Relaxed structures: Pnma TiSi(210) on Fm-3m HfC(100)

2 cells of TiSi(210) on 9 of HfC(100), with [001] along [011]; the film is strained by +0.9% and −1.5% in the plane and +0.4% along its normal. The learned potential PET-MAD placed the film on the substrate, for up to three pairs of terminations. DFT then relaxed up to 6 Å on each side of the interface, with the rest of the substrate held and the rest of the film rigid, and the same atoms of each slab alone.

The strained slab of Pnma TiSi(210) alone (40 Si and 40 Ti atoms), relaxed in r2SCAN+rVV10:
80
Lattice="9.826 0 0 0 9.826 0 0 0 24" pbc="T T F"
Si 2.62 4.566 6.627
Si 7.533 4.566 6.627
Si 1.66 9.479 6.626
Si 6.573 9.479 6.626
Ti 2.763 2.047 7.024
Ti 7.676 2.047 7.024
Ti 1.517 6.96 7.024
Ti 6.43 6.96 7.024
Si 0.249 1.418 7.324
Si 5.163 1.419 7.324
Si 4.031 6.331 7.325
Si 8.944 6.331 7.325
Ti 0.261 4.008 7.481
Ti 5.174 4.008 7.481
Ti 4.019 8.921 7.481
Ti 8.932 8.921 7.481
Si 1.566 2.361 9.183
Si 6.479 2.361 9.183
Si 2.714 7.274 9.183
Si 7.627 7.274 9.183
Ti 2.726 4.694 9.294
Ti 7.639 4.694 9.294
Ti 1.554 9.607 9.294
Ti 6.467 9.607 9.294
Ti 3.977 1.761 9.796
Ti 8.89 1.761 9.796
Ti 0.303 6.674 9.796
Ti 5.216 6.674 9.796
Si 0.18 4.101 9.992
Si 5.093 4.101 9.992
Si 4.1 9.014 9.992
Si 9.013 9.014 9.992
Si 2.649 0.144 11.602
Si 7.562 0.144 11.602
Si 1.632 5.057 11.602
Si 6.545 5.057 11.602
Ti 1.548 2.474 11.745
Ti 6.461 2.474 11.745
Ti 2.732 7.388 11.745
Ti 7.645 7.388 11.745
Ti 4.008 4.458 12.253
Ti 8.921 4.458 12.253
Ti 0.273 9.372 12.252
Ti 5.186 9.372 12.252
Si 4.076 1.885 12.39
Si 8.989 1.885 12.39
Si 0.206 6.798 12.391
Si 5.119 6.798 12.391
Si 2.625 2.818 14.008
Si 7.538 2.818 14.008
Si 1.655 7.731 14.01
Si 6.568 7.731 14.01
Ti 2.751 0.249 14.182
Ti 7.664 0.249 14.182
Ti 1.526 5.162 14.183
Ti 6.439 5.162 14.183
Ti 0.259 2.219 14.71
Ti 5.172 2.219 14.71
Ti 4.021 7.131 14.71
Ti 8.934 7.131 14.71
Si 4.031 4.557 14.791
Si 8.944 4.557 14.791
Si 0.249 9.471 14.792
Si 5.162 9.471 14.792
Ti 2.724 2.891 16.508
Ti 7.637 2.891 16.508
Ti 1.559 7.804 16.51
Ti 6.472 7.804 16.51
Si 1.572 0.573 16.643
Si 6.485 0.573 16.643
Si 2.707 5.485 16.64
Si 7.62 5.485 16.64
Ti 0.298 4.854 16.955
Ti 5.212 4.854 16.955
Ti 3.981 9.768 16.956
Ti 8.893 9.768 16.956
Si 0.183 2.336 17.383
Si 5.096 2.336 17.383
Si 4.099 7.253 17.381
Si 9.012 7.253 17.381
